Relaxed structures: Fddd TiGe2(001) on Fd-3m LaPt2(111)

4 cells of TiGe2(001) on 3 of LaPt2(111), with [1-10] along [1-21]; the film is strained by −3.7% and −4.8% in the plane and +2.9% along its normal. The learned potential PET-MAD placed the film on the substrate, for up to three pairs of terminations. DFT then relaxed up to 6 Å on each side of the interface, with the rest of the substrate held and the rest of the film rigid, and the same atoms of each slab alone.

The interface (48 Ge, 18 La, 36 Pt and 24 Ti atoms), relaxed in r2SCAN+rVV10:
126
Lattice="0 9.554 0 -8.274 -4.777 0 0 0 40.32" pbc="T T F"
La -2.763 -1.581 7.071
La -5.521 3.196 7.071
La -0.005 3.196 7.071
Pt -5.511 -1.576 8.582
Pt -6.874 0.794 8.585
Pt -4.138 0.788 8.577
Pt -1.358 0.794 8.585
Pt -8.269 3.201 8.582
Pt -2.753 3.201 8.582
Pt -6.896 5.565 8.577
Pt -4.116 5.571 8.585
Pt -1.38 5.565 8.577
La -8.273 -1.588 10.347
La -2.757 -1.588 10.347
La -5.515 3.189 10.347
Pt -5.516 -3.186 10.841
Pt -2.758 1.591 10.841
Pt 0 6.368 10.841
La -5.519 0.003 11.403
La -0.003 0.003 11.403
La -2.76 4.78 11.403
Pt -6.895 -2.388 13.089
Pt -4.137 -2.388 13.089
Pt -2.758 0 13.089
Pt -6.895 2.389 13.089
Pt -4.137 2.389 13.089
Pt -1.379 2.389 13.089
Pt -5.516 4.777 13.089
Pt 0 4.777 13.089
Pt -1.379 7.165 13.089
La -5.514 -0.001 14.825
La -8.265 4.767 14.793
La -2.765 4.773 14.812
Pt -5.501 3.141 15.327
Pt -0.012 3.205 15.315
Pt -2.755 7.948 15.314
La -5.519 -3.171 15.921
La -8.27 1.577 15.933
La -2.76 1.58 15.924
Pt -4.135 -0.81 17.54
Pt -1.394 -0.78 17.532
Pt -0.009 1.601 17.508
Pt -6.898 3.971 17.518
Pt -4.149 3.974 17.547
Pt -2.758 6.377 17.549
Pt -6.916 -0.795 17.551
Pt -5.519 1.593 17.606
Pt -1.385 3.984 17.569
La -2.707 1.607 19.329
La -5.544 6.213 19.334
La -0.048 6.45 19.323
Pt -8.261 -4.743 19.746
Pt -5.518 -0.094 19.788
Pt -2.811 4.801 19.808
Ge -3.699 -0.731 21.327
Ge -7.297 -0.641 21.375
Ge -8.193 -3.016 21.746
Ge -4.181 3.781 21.651
Ge -2.743 6.532 21.682
Ge -6.723 4.344 21.767
Ti -1.206 -0.634 22.003
Ti -5.511 1.531 22.006
Ti -1.473 4.105 22.034
Ge -2.765 1.679 22.214
Ge -8.138 1.755 22.19
Ti -5.491 -2.552 22.268
Ge -4.799 5.297 24.112
Ti -7.561 -4.23 24.191
Ti -3.436 -1.865 24.172
Ge -4.812 0.481 24.22
Ge -0.679 2.902 24.218
Ge -6.173 2.955 24.186
Ge -2.08 5.37 24.184
Ti -7.548 0.482 24.284
Ge -2.027 0.517 24.258
Ti -3.458 2.986 24.27
Ge -0.667 7.676 24.251
Ge -6.245 -1.841 24.429
Ge -6.156 5.315 26.428
Ti -7.599 -1.85 26.526
Ge -4.808 -1.878 26.488
Ti -3.438 0.528 26.463
Ge -0.665 0.514 26.482
Ge -6.164 0.556 26.484
Ti -7.572 2.918 26.464
Ge -4.844 2.897 26.469
Ge -2.046 2.935 26.457
Ti -3.448 5.306 26.466
Ge -0.705 5.287 26.462
Ge -2.062 7.719 26.465
Ge -6.906 -3.066 28.699
Ti -5.505 -0.662 28.698
Ge -2.769 -0.678 28.699
Ge -8.239 -0.647 28.7
Ge -6.906 1.711 28.699
Ge -4.102 1.741 28.7
Ti -1.368 1.727 28.698
Ge -8.239 4.13 28.7
Ti -5.505 4.115 28.698
Ge -2.769 4.099 28.699
Ge -4.102 6.518 28.7
Ti -1.368 6.504 28.698
Ti -5.504 -3.049 30.877
Ge -6.867 -0.693 30.948
Ti -1.367 -0.66 30.877
Ge -4.138 -0.629 30.947
Ti -5.504 1.728 30.877
Ge -2.73 1.696 30.948
Ge -0.001 1.76 30.947
Ge -6.867 4.084 30.948
Ge -4.138 4.148 30.947
Ti -1.367 4.117 30.877
Ge -2.73 6.473 30.948
Ge -0.001 6.537 30.947
Ti -7.571 -4.245 33.089
Ti -3.434 -1.856 33.089
Ti -7.571 0.532 33.089
Ti -3.434 2.921 33.089
Ge -6.128 -1.899 33.231
Ge -1.991 0.489 33.231
Ge -4.875 0.584 33.228
Ge -6.128 2.878 33.231
Ge -0.738 2.972 33.228
Ge -1.991 5.266 33.231
Ge -4.875 5.361 33.228
Ge -0.738 7.749 33.228

The strained slab of Fddd TiGe2(001) alone (48 Ge and 24 Ti atoms), relaxed in r2SCAN+rVV10:
72
Lattice="0 9.554 0 -8.274 -4.777 0 0 0 25.6" pbc="T T F"
Ge -7.877 -3.193 7.06
Ge -3.739 -0.806 7.059
Ge -7.282 -0.535 7.05
Ge -3.141 1.849 7.057
Ge -6.817 4.041 7.224
Ge -4.202 4.165 7.22
Ge -2.683 6.427 7.222
Ge -0.066 6.558 7.222
Ti -5.371 -2.832 7.497
Ti -1.233 -0.446 7.495
Ti -5.648 1.486 7.495
Ti -1.511 3.877 7.495
Ti -7.573 -4.288 9.615
Ge -6.225 -1.853 9.629
Ti -3.436 -1.9 9.616
Ti -7.585 0.548 9.611
Ge -4.797 0.501 9.626
Ge -2.088 0.536 9.627
Ge -6.194 2.943 9.571
Ti -3.448 2.937 9.614
Ge -0.659 2.89 9.625
Ge -4.825 5.259 9.569
Ge -2.057 5.332 9.571
Ge -0.688 7.648 9.571
Ti -7.58 -1.871 11.843
Ge -4.842 -1.896 11.836
Ge -6.179 0.543 11.834
Ti -3.443 0.517 11.842
Ge -0.705 0.493 11.836
Ti -7.579 2.907 11.839
Ge -4.832 2.889 11.832
Ge -2.042 2.931 11.834
Ge -6.188 5.31 11.832
Ti -3.442 5.295 11.839
Ge -0.695 5.278 11.832
Ge -2.051 7.699 11.832
Ge -6.911 -3.081 14.062
Ge -8.245 -0.662 14.063
Ti -5.511 -0.676 14.062
Ge -2.774 -0.692 14.062
Ge -6.911 1.696 14.062
Ge -4.108 1.727 14.063
Ti -1.374 1.712 14.062
Ge -8.245 4.115 14.063
Ti -5.511 4.101 14.062
Ge -2.774 4.085 14.062
Ge -4.108 6.504 14.063
Ti -1.374 6.489 14.062
Ti -5.51 -3.063 16.24
Ti -1.373 -0.674 16.24
Ti -5.51 1.714 16.24
Ti -1.373 4.103 16.24
Ge -6.872 -0.707 16.312
Ge -4.143 -0.643 16.31
Ge -2.736 1.681 16.312
Ge -0.006 1.745 16.31
Ge -6.872 4.07 16.312
Ge -4.143 4.134 16.31
Ge -2.736 6.458 16.312
Ge -0.006 6.522 16.31
Ti -7.576 -4.259 18.452
Ti -3.439 -1.871 18.452
Ti -7.576 0.518 18.452
Ti -3.439 2.906 18.452
Ge -6.134 -1.914 18.595
Ge -1.997 0.475 18.595
Ge -4.88 0.569 18.592
Ge -6.134 2.863 18.595
Ge -0.743 2.958 18.592
Ge -4.88 5.346 18.592
Ge -1.997 5.252 18.595
Ge -0.743 7.735 18.592

The interface (48 Ge, 18 La, 36 Pt and 24 Ti atoms), relaxed in r2SCAN+rVV10:
126
Lattice="0 9.554 0 -8.274 -4.777 0 0 0 38.4" pbc="T T F"
Pt -6.918 -3.99 6.708
Pt -5.517 -1.558 6.711
Pt -6.87 0.788 6.706
Pt -4.16 0.787 6.708
Pt -1.354 0.788 6.706
Pt -2.759 3.219 6.711
Pt -4.112 5.565 6.706
Pt -1.402 5.564 6.708
Pt -0.001 7.996 6.711
La -2.761 -1.589 7.754
La -5.519 3.188 7.754
La -0.003 3.188 7.754
Pt -2.759 1.59 8.888
Pt -5.517 6.367 8.888
Pt -0.001 6.367 8.888
La -5.52 0.001 9.369
La -0.004 0.001 9.369
La -2.762 4.778 9.369
Pt -6.895 -2.388 11.082
Pt -4.137 -2.388 11.082
Pt -2.758 0 11.082
Pt -6.895 2.389 11.082
Pt -4.137 2.389 11.082
Pt -1.379 2.389 11.082
Pt -5.516 4.777 11.082
Pt 0 4.777 11.082
Pt -1.379 7.165 11.082
La -5.516 0 12.771
La 0 0 12.771
La -2.758 4.777 12.771
Pt -2.757 -1.58 13.297
Pt -5.529 3.193 13.328
Pt -0.001 3.174 13.299
La -8.269 1.608 13.844
La -2.781 1.61 13.877
La -5.524 6.36 13.872
Pt -8.262 -3.202 15.535
Pt -6.888 -0.759 15.514
Pt -4.148 -0.759 15.53
Pt -1.418 3.979 15.506
Pt -2.795 6.35 15.5
Pt -1.353 8.767 15.514
Pt -5.517 1.592 15.621
Pt -6.902 3.987 15.626
Pt -4.145 3.981 15.615
La -8.271 1.583 17.163
La -5.558 -3.125 17.269
La -2.756 1.55 17.285
Pt -2.717 4.84 17.938
Pt -5.492 -0.172 18.058
Pt -0.11 0.118 18.051
La -0.076 3.272 18.07
La -2.686 7.902 18.06
La -5.539 3.196 18.175
Ge -7.03 0.846 20.031
Ge -6.891 -3.87 20.123
Ge -4.018 0.734 20.108
Ge -2.754 3.2 20.108
Ge -4.161 5.552 20.09
Ge -0.058 7.886 20.072
Ti -5.525 -1.543 20.497
Ti -1.366 0.795 20.51
Ti -1.413 5.551 20.541
Ge -8.24 -1.559 20.826
Ge -2.788 -1.609 20.82
Ti -5.566 3.13 20.752
Ti -7.584 2.004 22.616
Ti -3.481 4.367 22.589
Ge -6.236 -0.388 22.719
Ge -2.12 2.013 22.688
Ge -4.853 6.738 22.694
Ge -0.686 9.113 22.683
Ti -7.586 -2.867 22.81
Ti -3.522 -0.343 22.802
Ge -4.842 1.946 22.777
Ge -6.226 4.422 22.752
Ge -0.728 4.405 22.804
Ge -2.079 6.737 22.803
Ge -6.216 2.007 24.945
Ge -4.865 4.347 24.934
Ge -6.194 -2.775 24.984
Ti -7.612 -0.409 24.983
Ge -4.888 -0.43 24.992
Ge -2.066 -0.391 24.953
Ti -3.474 1.97 24.983
Ge -0.745 1.974 24.961
Ti -7.603 4.387 24.976
Ge -2.124 4.389 24.968
Ge -0.689 6.745 24.974
Ti -3.469 6.765 24.98
Ge -6.945 -1.616 27.198
Ge -4.141 -1.585 27.2
Ti -5.544 0.789 27.198
Ge -2.808 0.773 27.198
Ge -0.004 0.803 27.2
Ge -6.945 3.161 27.198
Ge -4.141 3.192 27.2
Ti -1.407 3.178 27.198
Ge -2.808 5.55 27.198
Ti -5.544 5.566 27.198
Ge -0.004 5.58 27.2
Ti -1.407 7.955 27.198
Ti -5.543 -1.598 29.376
Ge -6.906 0.758 29.448
Ge -4.177 0.822 29.446
Ti -1.406 0.791 29.376
Ge -2.769 3.146 29.448
Ti -5.543 3.179 29.376
Ge -0.04 3.211 29.446
Ge -6.906 5.535 29.448
Ge -4.177 5.599 29.446
Ti -1.406 5.568 29.376
Ge -2.769 7.923 29.448
Ge -0.04 7.988 29.446
Ti -7.61 -2.794 31.589
Ti -3.473 -0.405 31.589
Ti -7.61 1.983 31.589
Ti -3.473 4.372 31.589
Ge -4.914 -2.743 31.728
Ge -6.167 -0.449 31.731
Ge -0.777 -0.354 31.728
Ge -2.03 1.94 31.731
Ge -4.914 2.034 31.728
Ge -6.167 4.328 31.731
Ge -0.777 4.423 31.728
Ge -2.03 6.717 31.731
